Relaxed surfaces of ScZr8Mg9N18 (C2/m)

Miller indices refer to the conventional cell with roughly a = 16.7 Å, b = 9.6 Å, c = 9.0 Å, beta = 145.4°. A slab's termination, or an adsorbate's site, needn't be the most stable one. Unless it was free, the lattice is the bulk crystal's, which may come from another functional.

A (110) slab (18 Mg, 36 N, 2 Sc and 16 Zr atoms), relaxed in r2SCAN:
72
Lattice="7.0873 0 0 -2.7264 8.5858 0 0 0 26.3259" pbc="T T F"
N 1.754 2.708 7.52
N 3.213 5.569 7.526
N -2.42 8.432 7.513
Zr 2.335 0.613 7.592
N 4.465 1.33 7.578
Mg -0.39 2.025 7.614
Zr 3.812 3.481 7.602
N -1.171 4.195 7.552
Mg 1.051 4.84 7.616
Zr -1.832 6.317 7.601
N 0.292 7.057 7.578
Mg 2.528 7.718 7.602
N 2.446 0.557 9.696
N 3.894 3.411 9.697
N -1.728 6.293 9.696
Zr 4.589 1.295 9.769
N -0.44 2.008 9.833
Mg 1.721 2.729 9.792
Sc -1.065 4.142 9.779
N 1.027 4.894 9.834
Mg 3.208 5.567 9.801
Zr 0.395 6.975 9.767
N 2.47 7.749 9.829
Mg -2.438 8.442 9.798
Mg 2.455 0.55 12.034
N 4.619 1.253 11.995
Zr -0.374 2.004 12.03
Mg 3.922 3.428 12.024
N -1.003 4.111 12.01
Zr 1.071 4.843 12.027
Mg -1.722 6.26 12.029
N 0.445 6.977 11.992
Zr 2.549 7.706 12.04
N 1.735 2.719 12.068
N 3.192 5.582 12.063
N -2.446 8.442 12.064
N 2.468 0.548 14.331
Mg 4.632 1.251 14.292
N -0.28 1.945 14.261
Zr 1.812 2.681 14.286
N 3.916 3.41 14.334
Mg -1.004 4.127 14.297
N 1.169 4.805 14.263
Zr 3.29 5.544 14.299
N -1.723 6.276 14.316
Mg 0.439 6.959 14.302
N 2.626 7.668 14.258
Zr -2.353 8.383 14.296
Mg -0.289 1.945 16.528
N 1.891 2.638 16.496
Mg 1.153 4.82 16.525
N 3.334 5.493 16.492
Sc -1.661 6.245 16.547
Mg 2.64 7.658 16.534
N -2.286 8.379 16.492
Zr 2.498 0.506 16.557
N 4.641 1.244 16.63
Zr 3.966 3.412 16.559
N -0.998 4.094 16.63
N 0.467 6.976 16.629
N 2.622 0.471 18.748
Zr 4.752 1.188 18.734
Mg 1.833 2.668 18.724
N 4.069 3.33 18.748
Zr -0.895 4.07 18.725
Mg 3.31 5.547 18.709
Zr 0.549 6.906 18.724
Mg -2.336 8.362 18.712
N -0.307 1.955 18.813
N 1.147 4.818 18.8
N -1.555 6.192 18.773
N 2.607 7.679 18.806

A (110) slab with F added as an adsorbate (1 F, 18 Mg, 36 N, 2 Sc and 16 Zr atoms), relaxed in r2SCAN with the first 36 atoms held:
73
Lattice="7.0873 0 0 -2.7264 8.5858 0 0 0 26.3259" pbc="T T F"
Zr 2.335 0.613 6.342
N 4.465 1.33 6.328
N 1.754 2.708 6.27
N -1.171 4.195 6.302
N 3.213 5.569 6.276
N 0.292 7.057 6.328
N -2.42 8.432 6.263
Mg -0.39 2.025 6.364
Zr 3.812 3.481 6.352
Mg 1.051 4.84 6.366
Zr -1.832 6.317 6.351
Mg 2.528 7.718 6.352
N 2.446 0.557 8.446
N 3.894 3.411 8.447
N -1.728 6.293 8.446
Zr 4.589 1.295 8.519
Mg 1.721 2.729 8.542
Sc -1.065 4.142 8.529
Zr 0.395 6.975 8.517
Mg -2.438 8.442 8.548
N -0.44 2.008 8.583
N 1.027 4.894 8.584
Mg 3.208 5.567 8.551
N 2.47 7.749 8.579
N 4.619 1.253 10.745
N 0.445 6.977 10.742
Mg 2.455 0.55 10.784
Zr -0.374 2.004 10.78
N 1.735 2.719 10.818
Mg 3.922 3.428 10.774
N -1.003 4.111 10.76
Zr 1.071 4.843 10.777
N 3.192 5.582 10.813
Mg -1.722 6.26 10.779
Zr 2.549 7.706 10.79
N -2.446 8.442 10.814
Mg 4.631 1.25 13.044
N -0.276 1.945 13.004
Zr 1.813 2.677 13.045
N 1.168 4.804 13.013
N 2.625 7.668 12.998
N 2.459 0.546 13.06
N 3.914 3.418 13.063
Mg -1.002 4.126 13.053
Zr 3.29 5.539 13.07
N -1.718 6.275 13.065
Mg 0.442 6.96 13.056
Zr -2.345 8.386 13.06
N 1.903 2.634 15.249
N 3.34 5.493 15.238
N -2.29 8.377 15.239
Zr 2.57 0.516 15.319
N 4.618 1.255 15.305
Mg -0.314 1.911 15.31
Zr 4.004 3.349 15.319
Mg 1.168 4.814 15.283
Sc -1.659 6.245 15.297
Mg 2.641 7.703 15.309
N -0.989 4.092 15.377
N 0.472 6.973 15.377
N 2.596 0.45 17.482
N -0.312 1.96 17.532
Mg 1.832 2.661 17.484
N 4.073 3.362 17.485
Zr -0.892 4.064 17.483
N 1.149 4.817 17.535
Mg 3.315 5.538 17.451
N -1.547 6.186 17.508
Zr 0.555 6.911 17.482
N 2.605 7.681 17.529
Mg -2.331 8.375 17.452
Zr 4.739 1.195 17.814
F 4.598 1.26 19.756
